Relaxed structures from a DFT study of an O vacancy near the interface of amorphous Al2O3 on amorphous InGaZnO4

They can include metastable forms and reference structures, such as a clean host or a free molecule. Learned potentials proposed many of the starting structures, and made any amorphous part.

A periodic cell (Al52Ga20In20O157Zn20, charge +1, net moment 1 μB), relaxed in HSE06:
269
Lattice="11 0 0 0 11 0 0 0 25.6374" pbc="T T T"
O 7.561 9.474 0.226
O 0.244 9.895 0.213
Ga 8.287 3.756 0.319
In 2.548 3.952 0.527
O 5.657 7.177 0.599
Zn 6.911 0.241 0.669
Zn 3.532 0.55 0.68
In 9.393 9.069 1.048
Ga 5.658 5.303 1.091
O 8.96 5.329 1.083
In 3.551 7.519 1.066
O 1.371 7.704 1.105
O 5.821 3.222 1.182
In 10.936 6.125 1.151
O 3.809 5.399 1.295
O 3.038 2.204 1.65
O 9.067 2.677 1.61
Zn 10.975 2.87 1.616
O 3.324 9.803 1.576
O 0.371 0.941 1.714
Zn 1.444 9.646 1.812
O 0.91 4.461 2.175
O 5.789 0.288 2.317
O 9.649 7.529 2.512
O 8.787 10.563 2.47
Ga 5.793 2.105 2.577
O 6.362 5.573 2.858
Zn 8.427 5.805 2.943
Ga 10.354 0.28 3.08
O 4.283 7.701 3.065
Ga 2.836 2.017 3.45
Zn 8.845 2.854 3.523
O 0.4 9.716 3.481
In 4.253 9.875 3.463
O 1.06 6.704 3.69
O 7.156 2.047 3.812
O 4.59 2.664 3.89
Ga 10.744 7.966 3.942
Zn 4.989 4.675 3.992
Ga 1.345 4.865 3.968
O 2.893 0.342 4.133
In 7.367 10.906 4.127
O 9.3 4.548 4.257
Zn 2.876 7.109 4.264
In 6.001 7.334 4.287
O 1.623 3.004 4.362
O 6.011 9.39 4.405
O 10.107 1.449 4.473
O 3.204 5.176 4.571
O 7.885 6.901 4.989
Zn 1.594 10.171 5.034
O 2.958 8.823 5.123
Ga 5.696 2.407 5.511
O 6.169 4.208 5.526
O 8.739 10.069 5.487
Zn 0.13 2.962 5.681
O 10.62 8.115 5.733
O 6.566 0.878 5.937
O 0.855 4.918 5.893
In 8.242 5.01 5.948
O 5.047 6.846 6.121
In 2.784 4.056 6.394
In 9.763 0.538 6.468
In 8.642 8.23 6.548
O 4.135 2.339 6.595
Zn 0.274 6.553 6.72
O 0.812 10.744 6.726
In 3.861 8.307 6.929
O 9.736 2.595 7.03
Zn 2.741 0.951 7.118
O 1.495 2.543 7.194
O 4.145 10.405 7.296
Zn 5.636 5.404 7.374
O 9.381 6.321 7.36
O 1.725 7.713 7.615
In 6.37 10.823 7.665
O 7.431 4.436 7.776
O 7.06 8.822 7.798
Ga 0.821 9.326 7.929
O 3.997 4.511 8.017
O 8.443 0.423 8.136
In 8.091 2.557 8.486
O 6.09 1.891 8.649
Ga 4.423 2.727 8.557
O 10.139 9.078 8.673
In 0.252 3.025 8.82
Zn 8.55 5.521 9
O 4.198 8.338 9.024
O 3.341 1.181 9.13
Ga 3.888 10.237 9.187
O 5.93 6.125 9.269
O 1.98 9.788 9.359
O 10.969 1.12 9.603
O 9.432 3.792 9.617
Zn 2.264 7.621 9.577
In 6.298 8.15 9.63
O 5.703 10.385 9.785
O 1.697 3.907 9.998
In 9.378 10.91 9.959
Zn 1.675 0.524 10.169
O 8.337 7.059 10.227
Ga 9.993 7.911 10.16
Ga 4.707 5.303 10.35
O 4.541 3.444 10.372
O 0.503 6.947 10.407
Zn 6.147 1.242 10.547
O 8.1 1.479 10.589
O 3.227 6.441 10.766
Ga 2.887 3.026 11.174
O 9.75 9.378 11.325
In 1.25 5.355 11.58
O 2.2 1.433 11.744
In 9.197 2.843 11.688
O 3.394 9.372 11.872
O 5.456 5.942 12.017
Zn 7.55 6.258 11.952
Ga 4.236 7.529 11.987
O 5.904 8.494 11.957
O 5.287 1.226 12.246
O 10.949 3.728 12.163
O 8.152 4.516 12.414
Zn 5.012 10.342 12.408
O 2.862 4.267 12.501
O 10.163 1.159 12.839
Ga 0.989 1.306 13.108
Ga 9.807 8.916 13.111
O 8.314 7.73 13.225
Ga 2.297 9.125 13.35
Zn 4.372 4.905 13.42
O 0.565 8.27 13.442
O 3.285 7.359 13.528
Ga 5.959 2.059 13.696
O 0.651 5.588 13.673
Ga 6.706 8.435 13.746
O 7.809 2.203 13.836
Al 0.022 3.993 13.904
O 1.538 10.765 13.946
O 5.897 3.863 14.022
Al 7.787 4.06 14.073
O 6.267 10.178 14.076
O 1.034 2.633 14.357
O 9.499 9.918 14.601
Al 0.688 6.969 14.661
In 9.32 1.045 14.798
O 9.51 3.884 14.854
O 7.502 5.557 15.085
O 3.114 9.228 15.129
O 5.783 7.595 15.232
Al 3.659 7.509 15.334
O 5.332 1.456 15.371
O 4.153 5.705 15.354
O 10.239 7.226 15.616
Al 1.956 10.439 15.68
Al 6.201 10.94 15.663
Al 5.849 5.675 15.821
O 2.002 6.768 15.777
O 3.095 3.408 15.855
Al 1.426 2.536 16.112
Al 2.516 5.059 16.125
Al 8.688 6.477 16.057
Al 9.854 8.96 16.056
O 7.838 0.311 16.228
O 2.262 1.006 16.316
O 10.551 1.872 16.43
Al 4.615 2.755 16.416
O 0.738 4.266 16.409
O 8.22 8.218 16.391
O 0.477 9.659 16.402
Al 9.88 3.568 16.666
O 5.769 4.093 16.767
O 5.546 9.764 16.786
Al 6.519 8.224 16.893
O 8.106 2.817 17.24
O 8.969 5.136 17.229
O 4.004 7.68 17.304
O 6.678 6.364 17.406
Al 7.304 4.332 17.599
O 2.739 10.17 17.707
Al 7.919 1.159 17.772
Al 4.211 9.331 17.845
O 4.312 1.938 17.933
O 2.642 5.223 17.893
O 1.56 2.526 18.111
Al 1.001 9.574 18.108
Al 2.659 1.048 18.155
Al 2.788 6.889 18.35
O 10.335 3.482 18.516
Al 1.181 4.306 18.477
O 6.499 0.564 18.649
O 1.419 7.95 18.602
O 10.19 9.056 18.582
O 9.339 0.8 18.748
Al 10.911 1.775 18.69
O 6.738 8.54 18.685
O 0.17 5.766 18.849
O 0.858 0.176 18.87
Al 7.205 6.895 19.12
Al 9.585 5.03 19.154
O 8.912 6.737 19.324
Al 10.72 7.433 19.27
Al 5.128 1.535 19.471
O 4.565 9.355 19.637
Al 9.485 10.292 19.655
Al 6.378 10.008 19.779
O 3.365 0.881 19.888
O 3.519 6.721 19.966
O 1.832 4.253 20.301
O 6.021 6.27 20.286
O 6.007 2.881 20.444
O 0.424 1.89 20.484
O 7.988 10.165 20.498
Al 0.942 0.179 20.75
Al 4.862 7.74 20.755
O 5.593 0.392 20.877
O 9.694 4.697 20.903
O 2.047 9.752 20.854
Al 3.735 10.455 20.944
Al 5.944 4.614 21.003
Al 2.877 5.477 21.033
O 0.066 7.467 20.997
O 10.417 10.349 21.102
Al 1.269 3.025 21.448
O 6.229 8.727 21.422
O 4.265 4.561 21.698
Al 6.59 1.672 21.837
Al 0.013 5.781 21.8
Al 1.631 8.177 21.776
O 3.616 8.266 21.991
O 1.789 6.299 22.134
Al 7.578 9.617 22.128
O 8.24 2.354 22.26
O 7.135 4.848 22.346
Al 8.837 4.209 22.39
O 2.623 2.45 22.515
O 0.972 0.425 22.557
O 0.397 4.008 22.607
O 3.854 10.948 22.741
Al 10.574 10.226 22.89
O 6.958 0.099 22.994
Al 4.062 3.339 22.973
O 9.722 5.94 23.048
O 9.029 9.072 22.995
O 5.571 2.424 23.114
Al 2.436 0.833 23.31
O 0.731 8.831 23.269
O 5.031 6.455 23.511
Al 4.135 7.914 23.622
Al 5.328 10.837 23.734
Al 6.564 5.773 23.762
Al 9.257 7.459 23.761
Al 8.697 1.744 23.879
O 9.963 0.528 24.181
O 9.297 3.553 24.197
O 7.567 7.17 24.213
O 5.351 9.13 24.229
Al 0.089 3.916 24.315
O 4.026 3.462 24.717
O 2.815 8.034 24.746
O 2.129 0.518 24.969
Al 5.697 2.652 25.035
Al 1.024 8.377 25.004
O 6.664 4.611 25.122
O 5.178 0.819 25.212
O 7.483 1.968 25.172
O 0.978 5.119 25.209
O 10.25 7.645 25.217
Al 6.54 8.236 25.199
O 0.551 2.552 25.316
Al 0.417 0.728 25.49

A periodic cell (Al52Ga20In20O157Zn20), relaxed in HSE06:
269
Lattice="11 0 0 0 11 0 0 0 25.6374" pbc="T T T"
O 7.57 9.456 0.217
O 0.256 9.898 0.222
Ga 8.297 3.752 0.298
In 2.572 3.949 0.486
Zn 6.905 0.221 0.648
O 5.688 7.183 0.625
Zn 3.536 0.545 0.668
In 9.402 9.065 1.044
Ga 5.678 5.302 1.066
O 8.971 5.327 1.07
In 10.947 6.125 1.139
In 3.57 7.514 1.058
O 1.382 7.701 1.103
O 5.833 3.22 1.169
O 3.826 5.394 1.276
O 3.047 2.208 1.632
O 9.075 2.685 1.607
Zn 10.984 2.878 1.608
O 3.334 9.8 1.571
O 0.378 0.948 1.716
Zn 1.456 9.634 1.814
O 0.916 4.466 2.173
O 5.802 0.282 2.311
O 9.658 7.524 2.512
O 8.805 10.551 2.481
Ga 5.815 2.101 2.564
O 6.375 5.564 2.851
Zn 8.437 5.791 2.929
Ga 10.37 0.28 3.084
O 4.295 7.697 3.063
Ga 2.848 2.017 3.432
Zn 8.856 2.85 3.519
O 0.412 9.713 3.483
In 4.272 9.873 3.453
O 1.075 6.708 3.693
O 7.17 2.037 3.808
O 4.605 2.656 3.877
Ga 10.752 7.962 3.942
Zn 5.004 4.667 3.983
Ga 1.357 4.865 3.958
O 2.902 0.338 4.112
In 7.386 10.901 4.135
O 9.298 4.546 4.258
Zn 2.891 7.108 4.265
In 6.014 7.326 4.285
O 1.641 3 4.361
O 6.029 9.383 4.395
O 10.117 1.446 4.481
O 3.217 5.171 4.557
O 7.891 6.902 5.009
Zn 1.613 10.169 5.029
O 2.976 8.822 5.123
Ga 5.698 2.397 5.51
O 6.175 4.196 5.526
O 8.751 10.072 5.511
Zn 0.131 2.96 5.678
O 10.626 8.107 5.732
O 6.568 0.869 5.938
O 0.861 4.913 5.878
In 8.246 5.007 5.955
O 5.051 6.835 6.118
In 2.79 4.038 6.372
In 9.775 0.54 6.495
O 4.132 2.321 6.583
In 8.658 8.23 6.574
Zn 0.284 6.545 6.718
O 0.83 10.738 6.723
In 3.872 8.299 6.933
O 9.731 2.601 7.033
Zn 2.736 0.942 7.119
O 1.491 2.545 7.194
O 4.153 10.395 7.293
Zn 5.635 5.401 7.388
O 9.396 6.308 7.365
O 1.734 7.7 7.614
In 6.377 10.823 7.675
O 7.436 4.439 7.786
O 7.061 8.816 7.809
Ga 0.827 9.316 7.927
O 3.989 4.497 7.998
O 8.444 0.425 8.159
In 8.095 2.564 8.515
Ga 4.415 2.724 8.561
O 10.14 9.059 8.647
O 6.087 1.9 8.653
In 0.253 3.027 8.826
Zn 8.562 5.518 9.014
O 4.204 8.332 9.025
O 3.339 1.173 9.112
Ga 3.891 10.226 9.185
O 5.92 6.116 9.276
O 1.983 9.776 9.354
O 10.979 1.096 9.546
O 9.447 3.798 9.639
Zn 2.259 7.593 9.582
In 6.301 8.143 9.648
O 5.703 10.394 9.781
O 1.666 3.907 10.037
In 9.377 10.937 9.998
Ga 9.996 7.911 10.15
Zn 1.68 0.519 10.152
O 8.336 7.063 10.225
O 4.515 3.446 10.374
Ga 4.71 5.303 10.379
O 0.493 6.928 10.409
Zn 6.144 1.246 10.555
O 8.096 1.512 10.593
O 3.229 6.437 10.771
Ga 2.873 3.038 11.207
O 9.771 9.381 11.309
In 1.189 5.33 11.631
O 2.185 1.429 11.726
In 9.194 2.851 11.754
O 5.895 8.501 11.941
O 3.381 9.365 11.873
O 5.458 5.943 12.032
Zn 7.558 6.279 11.983
Ga 4.233 7.529 11.987
O 5.255 1.235 12.238
O 10.945 3.697 12.286
O 8.123 4.525 12.414
Zn 4.982 10.348 12.423
O 2.855 4.278 12.531
O 10.134 1.089 12.794
Ga 0.956 1.269 13.074
Ga 9.804 8.94 13.107
O 8.301 7.777 13.197
Ga 2.287 9.098 13.357
Zn 4.368 4.93 13.455
O 3.29 7.345 13.527
O 0.544 8.268 13.461
Ga 5.942 2.058 13.693
O 0.596 5.614 13.671
O 7.793 2.193 13.777
Ga 6.689 8.45 13.754
O 1.536 10.744 13.928
O 5.885 3.857 14.05
Al 0.067 3.998 14.08
Al 7.766 4.072 14.081
O 6.25 10.203 14.063
O 1.017 2.533 14.355
O 9.499 9.943 14.595
Al 0.647 6.971 14.695
In 9.308 1.071 14.791
O 9.448 3.801 14.867
O 7.494 5.601 15.041
O 3.111 9.224 15.124
O 5.75 7.639 15.209
Al 3.682 7.506 15.336
O 5.324 1.466 15.373
O 4.172 5.701 15.383
O 10.198 7.22 15.65
Al 1.949 10.433 15.667
Al 6.184 10.948 15.661
O 2.004 6.77 15.76
O 3.102 3.404 15.855
Al 5.879 5.644 15.864
Al 9.838 8.967 16.043
Al 1.426 2.532 16.098
O 0.7 4.271 16.124
Al 2.485 5.05 16.101
Al 8.615 6.489 16.125
O 7.822 0.323 16.218
O 2.246 0.996 16.32
Al 4.627 2.77 16.434
O 8.201 8.276 16.374
O 0.467 9.656 16.39
O 10.532 1.872 16.478
Al 9.791 3.558 16.684
O 5.79 4.09 16.827
O 5.523 9.78 16.789
Al 6.51 8.255 16.896
O 8.928 5.124 17.244
O 8.085 2.793 17.299
O 6.679 6.454 17.343
O 3.983 7.674 17.304
O 2.73 10.161 17.705
Al 7.907 1.131 17.784
Al 4.198 9.32 17.849
O 4.308 1.92 17.934
Al 7.242 4.241 17.883
O 2.552 5.213 17.872
Al 2.644 1.047 18.146
O 1.558 2.569 18.07
Al 0.99 9.577 18.098
Al 2.754 6.881 18.332
O 10.356 3.509 18.498
Al 10.897 1.778 18.629
Al 1.171 4.3 18.609
O 1.394 7.947 18.584
O 10.2 9.079 18.596
O 6.492 0.531 18.663
O 6.739 8.539 18.696
O 0.872 0.199 18.839
O 9.335 0.793 18.755
O 0.149 5.758 18.891
Al 7.196 6.847 19.1
Al 9.516 5.049 19.158
O 8.923 6.795 19.317
Al 10.706 7.439 19.279
Al 5.116 1.499 19.476
O 4.551 9.345 19.637
Al 9.481 10.294 19.667
Al 6.379 9.979 19.796
O 3.344 0.878 19.89
O 3.488 6.729 19.945
O 1.871 4.242 20.334
O 5.991 6.372 20.318
O 0.445 1.911 20.445
O 5.982 2.795 20.464
O 7.991 10.171 20.515
Al 0.962 0.199 20.723
Al 4.854 7.758 20.736
Al 6.078 4.614 20.793
O 5.567 0.347 20.888
O 9.733 4.705 20.908
O 2.052 9.756 20.854
Al 3.744 10.458 20.946
Al 2.932 5.477 21.044
O 0.083 7.474 21.007
O 10.435 10.373 21.097
Al 1.29 3.002 21.463
O 6.206 8.766 21.45
O 4.354 4.569 21.635
Al 6.592 1.652 21.824
Al 0.035 5.775 21.792
Al 1.647 8.173 21.769
O 3.612 8.248 21.994
O 1.81 6.284 22.134
Al 7.584 9.613 22.137
O 8.253 2.337 22.247
O 7.157 4.842 22.286
Al 8.846 4.192 22.362
O 0.987 0.468 22.537
O 2.673 2.459 22.503
O 0.415 3.983 22.611
O 3.852 10.934 22.752
Al 4.13 3.359 22.916
Al 10.597 10.239 22.876
O 6.979 0.099 23.006
O 9.049 9.071 22.99
O 5.596 2.391 23.124
O 9.761 5.931 23.062
Al 2.455 0.852 23.304
O 0.755 8.853 23.269
O 5.029 6.449 23.573
Al 4.142 7.913 23.62
Al 6.571 5.752 23.701
Al 9.272 7.454 23.748
Al 5.337 10.835 23.724
Al 8.695 1.727 23.866
O 9.979 0.525 24.177
O 9.3 3.541 24.189
O 7.575 7.155 24.179
O 5.358 9.128 24.233
Al 0.087 3.919 24.309
O 4.052 3.474 24.678
O 2.825 8.042 24.75
O 2.131 0.526 24.961
Al 5.708 2.644 25.018
Al 1.036 8.385 25
O 6.683 4.607 25.094
O 5.184 0.809 25.212
O 7.494 1.954 25.172
O 0.988 5.115 25.205
O 10.261 7.649 25.212
Al 6.551 8.213 25.178
O 0.557 2.557 25.316
Al 0.423 0.732 25.487
